Relaxed point defects in Ca3GeO (Pnma)

Each is one defect in a periodic cell, named by the atoms that it adds and removes. Nearby atoms may have rearranged, and its site needn't be the most stable one. Unless it was free, the lattice is the bulk crystal's, which may come from another functional.

Ca in place of one Ge atom (Ca49Ge15O16, charge +2, atomic moments summing to 0.5 μB), relaxed in r2SCAN:
80
Lattice="-13.2975 0 0 -6.6487 9.4128 6.6693 -6.6487 9.4128 -6.6693" pbc="T T T"
Ca -18.209 9.186 -5.058
Ca -8.435 9.215 -5.12
Ca -14.972 9.221 -5.043
Ca -11.703 9.254 -4.941
Ca -16.402 11.768 -3.549
Ca -10.17 11.767 -3.519
Ge -6.656 7.144 -3.352
Ca -19.936 11.764 -3.361
O -16.618 4.71 -3.33
O -9.963 4.709 -3.335
Ge -13.309 7.063 -3.32
O -16.585 9.401 -3.332
O -10.001 9.4 -3.327
Ge -13.275 11.768 -3.337
Ca -9.983 7.056 -3.153
Ca -16.616 7.056 -3.114
Ca -14.907 4.608 -1.733
Ca -8.264 4.562 -1.705
Ca -14.875 9.545 -1.719
Ca -14.878 13.987 -1.712
Ca -4.914 4.522 -1.601
Ca -11.571 4.599 -1.641
Ca -8.389 9.408 -1.577
Ca -11.613 9.547 -1.612
Ca -11.615 13.985 -1.613
Ca -21.688 14.12 -1.576
Ca -18.126 9.455 -1.507
Ca -18.128 14.074 -1.511
Ca -6.605 7.044 -0.202
Ca -13.293 7.062 -0.201
Ca -19.903 16.487 -0.202
Ca -13.293 16.469 -0.197
Ca -13.291 2.354 -0.105
Ge -9.955 2.352 -0.009
Ge -3.281 2.352 0.01
O -13.286 4.71 -0.018
O -6.639 4.708 -0.004
Ge -16.642 7.063 0.006
Ge -9.97 7.071 -0.011
O -13.293 9.409 0.014
O -6.645 9.384 0.038
Ge -16.587 11.766 -0.009
Ge -9.961 11.765 -0.009
O -19.942 14.145 0.037
O -13.293 14.122 0.017
Ge -23.268 16.459 -0.009
Ge -16.641 16.467 0.008
Ca -6.67 2.353 0.203
Ca -13.298 11.765 0.225
Ca -19.966 11.765 0.314
Ca -15.081 4.905 1.551
Ca -11.557 4.933 1.609
Ca -8.318 4.9 1.631
Ca -15.019 9.266 1.607
Ca -15.015 14.263 1.614
Ca -5.051 4.866 1.727
Ca -8.342 9.222 1.654
Ca -11.675 9.263 1.722
Ca -21.636 14.308 1.656
Ca -18.344 14.272 1.746
Ca -11.674 14.265 1.722
Ca -18.347 9.259 1.75
Ca -16.631 11.765 3.134
Ca -9.932 11.765 3.116
O -9.934 4.721 3.338
O -3.352 4.719 3.342
Ge -13.304 6.974 3.319
O -16.611 9.408 3.334
O -9.969 9.407 3.34
Ge -6.66 7.056 3.351
Ge -19.92 11.766 3.382
Ge -13.271 11.767 3.355
Ca -16.632 7.063 3.519
Ca -9.966 7.063 3.559
Ca -8.255 9.511 4.934
Ca -18.217 9.519 5.032
Ca -14.907 9.557 4.958
Ca -11.561 9.598 5.07
O -19.935 9.41 6.653
O -13.288 9.411 6.665

Ca in place of one Ge atom (Ca49Ge15O16, charge +4), relaxed in r2SCAN:
80
Lattice="-13.2975 0 0 -6.6487 9.4128 6.6693 -6.6487 9.4128 -6.6693" pbc="T T T"
Ca -18.214 9.146 -5.059
Ca -8.434 9.183 -5.127
Ca -14.987 9.228 -5.045
Ca -11.701 9.288 -4.93
Ca -16.39 11.766 -3.488
Ca -10.179 11.766 -3.455
Ge -13.311 7.065 -3.333
Ge -6.657 7.141 -3.34
O -16.61 9.404 -3.329
O -9.975 9.407 -3.323
Ca -19.947 11.766 -3.315
Ge -13.275 11.767 -3.318
O -23.27 14.124 -3.324
Ca -10.026 7.047 -3.181
Ca -16.594 7.042 -3.123
Ca -14.893 4.606 -1.744
Ca -8.254 4.596 -1.719
Ca -14.868 9.527 -1.731
Ca -14.871 14.006 -1.727
Ca -4.896 4.513 -1.587
Ca -11.564 4.599 -1.632
Ca -8.393 9.291 -1.575
Ca -11.607 9.528 -1.608
Ca -11.607 14.004 -1.608
Ca -21.691 14.239 -1.574
Ca -18.113 9.361 -1.499
Ca -18.115 14.171 -1.5
Ca -6.586 7.021 -0.16
Ca -13.294 7.06 -0.221
Ca -19.883 16.51 -0.16
Ca -13.295 16.47 -0.217
Ca -13.294 2.352 -0.118
Ge -16.675 11.767 -0.087
Ge -9.857 11.767 -0.105
O -6.639 0.016 -0.001
O -13.285 4.707 -0.006
O -6.64 4.69 0
Ge -16.644 7.055 0.003
Ge -9.975 7.063 -0.019
O -13.293 9.414 0.013
O -6.642 9.397 0.005
O -19.939 14.135 0.005
O -13.294 14.115 0.015
Ge -23.273 16.468 -0.017
Ge -16.642 16.475 0.005
Ge -10.021 2.352 0.088
Ge -3.217 2.351 0.105
Ca -6.706 2.353 0.225
Ca -13.304 11.765 0.195
Ca -19.969 11.766 0.333
Ca -15.082 4.939 1.542
Ca -8.336 4.892 1.628
Ca -11.564 4.975 1.609
Ca -15.023 9.243 1.601
Ca -8.344 9.212 1.64
Ca -21.64 14.319 1.641
Ca -15.02 14.285 1.606
Ca -5.051 4.83 1.739
Ca -11.691 9.237 1.736
Ca -11.692 14.29 1.737
Ca -18.359 9.274 1.753
Ca -18.357 14.258 1.75
Ca -16.644 11.765 3.114
Ca -9.899 11.765 3.065
O -9.961 4.715 3.341
Ge -13.305 6.978 3.332
Ge -6.661 7.053 3.337
O -16.612 9.418 3.328
O -9.965 9.421 3.333
Ge -13.269 11.767 3.346
O -16.614 14.113 3.329
O -9.966 14.109 3.333
Ge -19.915 11.766 3.37
Ca -16.675 7.072 3.491
Ca -9.945 7.077 3.551
Ca -14.898 9.524 4.946
Ca -8.242 9.511 4.924
Ca -18.209 9.518 5.039
Ca -11.543 9.608 5.082
O -19.934 9.412 6.663

Ca in place of one Ge atom (Ca49Ge15O16, charge +3, atomic moments summing to 0.3 μB), loosely relaxed in r2SCAN:
80
Lattice="-13.2975 0 0 -6.6487 9.4128 6.6693 -6.6487 9.4128 -6.6693" pbc="T T T"
Ca -18.208 9.154 -5.085
Ca -8.429 9.192 -5.142
Ca -14.979 9.232 -5.034
Ca -11.697 9.27 -4.935
Ca -16.373 11.766 -3.51
Ca -10.189 11.766 -3.496
O -9.961 4.709 -3.336
O -3.326 4.707 -3.333
Ge -13.307 7.077 -3.327
Ge -6.656 7.154 -3.339
O -16.618 9.418 -3.328
O -9.967 9.419 -3.328
Ca -19.932 11.764 -3.336
Ge -13.267 11.767 -3.333
O -23.263 14.113 -3.329
O -16.62 14.115 -3.329
Ca -9.995 7.06 -3.161
Ca -16.609 7.058 -3.125
Ca -14.903 4.609 -1.745
Ca -8.271 4.576 -1.699
Ca -14.876 9.549 -1.722
Ca -14.879 13.984 -1.718
Ca -4.912 4.522 -1.596
Ca -11.574 4.601 -1.647
Ca -8.387 9.356 -1.557
Ca -11.608 9.55 -1.615
Ca -11.61 13.983 -1.617
Ca -21.685 14.173 -1.556
Ca -18.123 9.409 -1.482
Ca -18.125 14.122 -1.485
Ca -6.602 7.029 -0.167
Ca -13.287 7.068 -0.226
Ca -19.9 16.501 -0.168
Ca -13.288 16.463 -0.221
Ca -13.303 2.355 -0.138
O -6.642 0.009 0.002
O -13.287 4.724 -0.039
O -6.642 4.696 0.003
Ge -16.64 7.061 0
Ge -9.965 7.071 -0.02
O -13.292 9.415 0.013
O -6.644 9.375 0.043
Ge -16.613 11.769 -0.03
Ge -9.92 11.768 -0.048
O -13.293 14.115 0.014
O -19.94 14.154 0.043
Ge -23.262 16.458 -0.019
Ge -16.642 16.465 0.002
Ge -10 2.351 0.053
Ge -3.264 2.354 0.053
Ca -6.682 2.352 0.213
Ca -13.299 11.765 0.219
Ca -19.964 11.765 0.309
Ca -15.069 4.925 1.53
Ca -8.328 4.887 1.64
Ca -11.563 4.963 1.583
Ca -15.019 9.248 1.608
Ca -15.014 14.281 1.615
Ca -5.046 4.849 1.733
Ca -11.675 9.237 1.72
Ca -8.34 9.216 1.656
Ca -21.635 14.315 1.657
Ca -11.675 14.292 1.719
Ca -18.354 9.255 1.757
Ca -18.35 14.276 1.753
Ca -16.641 11.766 3.125
Ca -9.918 11.764 3.096
Ge -13.305 6.965 3.331
Ge -6.662 7.043 3.343
O -16.609 9.41 3.333
O -9.974 9.41 3.338
Ge -19.919 11.766 3.359
Ge -13.271 11.768 3.354
Ca -16.643 7.059 3.512
Ca -9.962 7.06 3.549
Ca -8.251 9.51 4.924
Ca -18.22 9.517 5.027
Ca -14.914 9.543 4.965
Ca -11.558 9.599 5.075
O -6.639 9.399 6.637

Ca in place of one Ge atom (Ca49Ge15O16, charge +1, atomic moments summing to 0.9 μB), loosely relaxed in r2SCAN:
80
Lattice="-13.2975 0 0 -6.6487 9.4128 6.6693 -6.6487 9.4128 -6.6693" pbc="T T T"
Ca -8.385 9.177 -5.088
Ca -18.254 9.16 -5.037
Ca -14.984 9.216 -5.047
Ca -11.68 9.258 -4.961
Ca -16.427 11.765 -3.564
Ca -10.126 11.764 -3.539
O -16.614 4.704 -3.332
Ge -13.311 7.071 -3.344
Ge -6.653 7.072 -3.329
O -16.59 9.396 -3.332
O -10.002 9.389 -3.328
Ca -19.936 11.78 -3.332
Ge -13.274 11.767 -3.339
Ca -10.001 7.048 -3.138
Ca -16.617 7.05 -3.103
Ca -14.907 4.568 -1.721
Ca -8.262 4.561 -1.708
Ca -14.886 9.556 -1.716
Ca -14.887 13.974 -1.712
Ca -4.932 4.515 -1.621
Ca -11.583 4.552 -1.639
Ca -8.38 9.398 -1.588
Ca -11.615 9.566 -1.626
Ca -11.614 13.964 -1.626
Ca -21.678 14.136 -1.584
Ca -18.132 9.457 -1.511
Ca -18.132 14.075 -1.509
Ca -6.599 7.038 -0.206
Ca -13.285 7.071 -0.248
Ca -19.896 16.494 -0.205
Ca -13.286 16.459 -0.24
O -13.285 4.749 -0.058
O -6.641 0.003 -0.001
Ge -9.944 2.353 -0.004
Ge -3.291 2.353 0.015
O -6.64 4.703 0.001
Ge -16.64 7.075 0.003
Ge -9.971 7.075 -0.013
O -13.292 9.414 0.005
O -6.644 9.384 0.038
Ge -16.586 11.766 -0.015
Ge -9.955 11.767 -0.026
O -19.94 14.145 0.038
O -13.292 14.116 0.007
Ge -23.267 16.453 -0.014
Ge -16.641 16.454 0.004
Ca -13.303 2.353 0.087
Ca -6.678 2.354 0.217
Ca -13.305 11.765 0.241
Ca -19.974 11.764 0.317
Ca -15.031 4.945 1.578
Ca -8.333 4.903 1.627
Ca -11.607 4.961 1.631
Ca -15.004 9.253 1.62
Ca -15.001 14.274 1.624
Ca -5.031 4.86 1.712
Ca -8.335 9.211 1.658
Ca -18.339 9.259 1.745
Ca -11.669 9.261 1.712
Ca -21.631 14.318 1.659
Ca -18.338 14.272 1.745
Ca -11.669 14.265 1.714
Ca -16.619 11.765 3.119
Ca -9.931 11.764 3.098
O -9.943 4.721 3.338
O -3.348 4.726 3.341
Ge -6.663 7.048 3.33
Ge -13.303 7.05 3.343
O -16.614 9.413 3.334
O -9.965 9.413 3.338
Ge -13.27 11.768 3.342
O -16.615 14.117 3.335
Ge -19.919 11.765 3.371
Ca -16.648 7.069 3.534
Ca -9.969 7.068 3.57
Ca -8.259 9.548 4.951
Ca -18.231 9.563 5.034
Ca -14.907 9.559 4.956
Ca -11.582 9.606 5.046
O -6.638 9.371 6.617

Ca in place of one Ge atom (Ca49Ge15O16, charge -1, atomic moments summing to 0.3 μB), relaxed in r2SCAN:
80
Lattice="-13.2975 0 0 -6.6487 9.4128 6.6693 -6.6487 9.4128 -6.6693" pbc="T T T"
Ca -14.991 9.208 -5.06
Ca -8.392 9.218 -5.071
Ca -18.271 9.183 -4.999
Ca -11.688 9.241 -4.966
Ca -16.47 11.765 -3.576
Ca -10.116 11.768 -3.538
Ca -19.944 11.773 -3.354
Ge -6.661 7.05 -3.346
Ge -13.31 7.055 -3.328
O -16.552 9.358 -3.337
O -10.04 9.359 -3.332
Ge -13.283 11.768 -3.349
Ca -16.626 7.043 -3.099
Ca -9.976 7.041 -3.142
Ca -8.255 4.538 -1.725
Ca -14.911 4.568 -1.718
Ca -14.887 9.558 -1.727
Ca -14.89 13.97 -1.721
Ca -4.938 4.509 -1.627
Ca -11.575 4.582 -1.62
Ca -8.378 9.444 -1.621
Ca -11.616 9.543 -1.629
Ca -11.612 13.988 -1.621
Ca -21.665 14.092 -1.624
Ca -18.139 9.497 -1.547
Ca -18.149 14.039 -1.545
Ca -6.615 7.047 -0.253
Ca -13.309 7.069 -0.207
Ca -19.913 16.486 -0.238
Ca -13.308 16.459 -0.195
Ca -13.284 2.348 0.049
Ge -9.934 2.35 -0.021
Ge -3.318 2.35 -0.004
O -13.293 4.739 -0.035
O -6.646 4.708 -0.007
Ge -16.637 7.076 0.003
Ge -9.983 7.077 -0.015
O -13.297 9.413 -0.002
O -6.649 9.387 0.029
Ge -16.567 11.771 0.004
Ge -9.991 11.772 -0.011
O -13.298 14.114 0.003
O -19.947 14.15 0.042
Ge -23.279 16.458 -0.016
Ge -16.638 16.461 0.003
Ca -6.67 2.351 0.208
Ca -13.29 11.762 0.219
Ca -19.971 11.77 0.312
Ca -15.055 4.908 1.592
Ca -8.339 4.908 1.613
Ca -8.35 9.21 1.638
Ca -15.005 9.288 1.618
Ca -15.006 14.231 1.622
Ca -21.651 14.322 1.639
Ca -11.617 4.948 1.67
Ca -5.05 4.878 1.711
Ca -18.335 9.246 1.724
Ca -11.679 9.274 1.713
Ca -11.686 14.245 1.723
Ca -18.339 14.285 1.732
Ca -16.654 11.763 3.136
Ca -9.926 11.763 3.108
O -9.912 4.756 3.332
O -3.389 4.757 3.336
Ge -13.309 7.091 3.333
Ge -6.662 7.067 3.342
O -16.625 9.415 3.329
O -9.966 9.414 3.333
Ge -13.278 11.778 3.328
O -23.263 14.115 3.336
O -16.625 14.113 3.333
Ge -19.926 11.768 3.38
Ca -16.633 7.077 3.533
Ca -9.967 7.076 3.576
Ca -14.902 9.571 4.938
Ca -18.226 9.528 5.044
Ca -8.267 9.541 4.952
Ca -11.595 9.604 5.031
O -6.644 9.374 6.619
O -13.294 9.409 6.661

One Ge vacancy (Ca120Ge39O40, charge +2), relaxed in r2SCAN:
199
Lattice="13.2975 -9.4128 -6.6693 13.2975 9.4128 -6.6693 6.6487 -9.4128 13.3385" pbc="T T T"
Ca 24.794 -0.236 -11.809
Ge 26.554 -2.284 -10.015
O 23.277 0.006 -10.007
Ge 19.981 2.355 -9.995
Ca 23.26 -2.365 -9.756
Ca 18.366 -4.883 -8.419
Ca 18.366 0.181 -8.428
Ca 18.365 4.525 -8.427
Ca 21.692 -4.895 -8.248
Ca 21.678 0.162 -8.249
Ca 19.953 -2.355 -6.923
Ca 26.605 -2.369 -6.903
O 13.297 -9.407 -6.658
O 13.297 -4.713 -6.658
O 19.945 -4.708 -6.665
O 26.597 -4.708 -6.668
Ge 16.586 -2.354 -6.663
Ge 23.242 -2.344 -6.67
O 13.296 -0.002 -6.665
O 19.948 0 -6.67
Ge 16.66 2.354 -6.683
O 13.295 4.709 -6.665
Ge 16.605 -7.058 -6.615
Ca 13.282 -7.059 -6.521
Ca 19.942 -7.06 -6.41
Ca 13.292 2.354 -6.401
Ca 19.934 2.353 -6.426
Ca 11.497 -4.47 -5.139
Ca 18.222 -4.515 -5.078
Ca 24.844 -4.527 -5.086
Ca 11.536 -0.182 -5.099
Ca 18.195 -0.169 -5.096
Ca 11.536 4.888 -5.098
Ca 14.944 -9.664 -4.982
Ca 14.945 -4.455 -4.983
Ca 21.531 -4.52 -4.914
Ca 28.166 -4.53 -4.9
Ca 14.866 -0.196 -4.907
Ca 21.515 -0.196 -4.906
Ca 14.867 4.903 -4.908
Ca 9.832 -7.06 -3.576
Ca 23.254 -7.06 -3.582
Ca 29.917 -7.06 -3.598
Ca 9.961 2.353 -3.589
Ca 16.596 2.353 -3.598
Ca 16.731 -7.06 -3.54
O 16.616 -9.409 -3.33
Ge 19.978 -7.058 -3.319
Ge 26.654 -7.058 -3.313
O 9.98 -4.713 -3.337
O 16.615 -4.71 -3.33
O 23.273 -4.706 -3.333
Ge 13.262 -2.422 -3.344
Ge 19.908 -2.356 -3.344
O 9.974 0 -3.334
O 16.621 0.001 -3.334
Ge 6.671 2.354 -3.31
Ge 13.337 2.355 -3.316
Ge 20 2.354 -3.347
O 9.974 4.706 -3.334
O 16.621 4.705 -3.333
Ca 23.285 -2.353 -3.067
Ca 9.963 -2.342 -3.087
Ca 16.666 -2.337 -3.08
Ca 18.401 -9.259 -1.757
Ca 25.031 -9.229 -1.761
Ca 18.399 -4.86 -1.755
Ca 25.029 -4.89 -1.76
Ca 5.07 0.177 -1.751
Ca 11.72 0.187 -1.751
Ca 18.387 0.201 -1.763
Ca 11.671 -9.306 -1.703
Ca 11.669 -4.814 -1.702
Ca 11.719 4.52 -1.75
Ca 21.712 -9.233 -1.568
Ca 28.354 -9.227 -1.566
Ca 8.38 -4.868 -1.58
Ca 21.711 -4.886 -1.569
Ca 28.353 -4.892 -1.567
Ca 8.395 0.189 -1.578
Ca 15.064 0.189 -1.562
Ca 21.701 0.191 -1.577
Ca 15.063 4.517 -1.563
Ca 15.104 -9.334 -1.525
Ca 15.102 -4.786 -1.527
Ca 19.974 -11.774 -0.254
Ca 6.656 -2.352 -0.254
Ca 19.973 -2.346 -0.254
Ca 13.308 -2.338 -0.233
Ge 10.068 -7.061 -0.064
Ge 16.614 -7.058 -0.054
Ge 16.579 -11.763 0.007
Ge 23.229 -11.769 0.011
O 13.303 -9.407 -0.011
O 19.947 -9.415 -0.001
O 26.595 -9.413 0.002
Ge 23.313 -7.059 -0.009
Ge 30.003 -7.06 0.036
O 6.65 -4.707 -0.001
O 13.303 -4.714 -0.012
O 19.947 -4.704 0
O 26.595 -4.706 0.003
Ge 3.289 -2.354 0.007
Ge 9.945 -2.367 -0.001
Ge 16.58 -2.358 0.007
Ge 23.229 -2.351 0.012
O 6.648 0.001 0.004
O 13.299 0.002 0.001
O 19.948 0.004 0
Ge 10.011 2.353 0
Ge 16.673 2.353 -0.008
Ca 19.938 -7.059 0.242
Ca 13.308 -7.06 0.332
Ca 26.568 -7.059 0.259
Ca 13.284 2.353 0.261
Ca 18.19 -13.93 1.567
Ca 11.556 -9.606 1.601
Ca 18.199 -9.603 1.581
Ca 24.831 -9.597 1.57
Ca 4.899 -4.538 1.574
Ca 11.557 -4.515 1.602
Ca 18.2 -4.516 1.583
Ca 24.832 -4.522 1.571
Ca 4.923 -0.191 1.589
Ca 11.545 -0.179 1.582
Ca 18.189 -0.189 1.566
Ca 21.526 -13.933 1.749
Ca 21.524 -0.186 1.75
Ca 14.865 -9.613 1.781
Ca 21.514 -9.595 1.761
Ca 28.143 -9.615 1.762
Ca 8.219 -4.512 1.761
Ca 14.866 -4.508 1.778
Ca 21.515 -4.524 1.76
Ca 8.232 -0.186 1.756
Ca 14.867 -0.176 1.77
Ca 9.959 -7.06 3.066
Ca 16.603 -7.06 3.069
Ca 23.258 -7.06 3.076
O 16.624 -14.12 3.338
O 23.27 -14.12 3.338
Ge 13.258 -11.77 3.323
Ge 19.902 -11.772 3.324
Ge 26.555 -11.769 3.334
O 9.974 -9.41 3.332
O 16.62 -9.411 3.334
O 23.267 -9.412 3.335
Ge 19.972 -7.058 3.325
O 9.975 -4.71 3.331
O 16.62 -4.708 3.334
O 23.267 -4.707 3.335
Ge 6.611 -2.354 3.324
Ge 13.257 -2.353 3.323
Ge 19.902 -2.351 3.324
O 9.976 -0.001 3.336
O 16.624 0.001 3.337
Ge 13.334 -7.058 3.353
Ca 16.634 -11.765 3.595
Ca 23.285 -11.762 3.584
Ca 3.369 -2.37 3.589
Ca 9.987 -2.354 3.602
Ca 16.633 -2.354 3.594
Ca 23.285 -2.357 3.585
Ca 18.377 -14.285 4.892
Ca 11.719 -9.221 4.923
Ca 18.371 -9.215 4.91
Ca 5.088 -4.907 4.907
Ca 11.718 -4.898 4.924
Ca 18.369 -4.903 4.912
Ca 18.378 0.165 4.89
Ca 21.691 -14.29 5.066
Ca 15.05 -9.226 5.101
Ca 21.695 -9.223 5.09
Ca 8.403 -4.898 5.091
Ca 15.048 -4.893 5.099
Ca 21.694 -4.896 5.089
Ca 13.3 -11.762 6.406
Ca 19.951 -11.756 6.392
Ca 13.3 -2.357 6.406
Ca 19.95 -2.363 6.392
Ge 16.57 -11.758 6.677
O 13.295 -9.411 6.673
Ge 10.011 -7.059 6.664
Ge 16.658 -7.059 6.666
O 6.651 -4.711 6.669
O 13.295 -4.708 6.673
Ge 16.571 -2.362 6.676
Ca 6.644 -7.06 6.946
Ca 13.279 -7.059 6.932
Ca 11.546 -9.6 8.25
Ca 11.547 -4.519 8.252
Ca 14.846 -13.917 8.431
Ca 14.861 -9.591 8.43
Ca 14.862 -4.529 8.428
Ca 9.964 -7.059 9.736
Ge 13.257 -11.766 10.004
O 9.973 -9.412 10.007
Ge 6.693 -7.058 10.035
Ca 8.394 -9.242 11.736
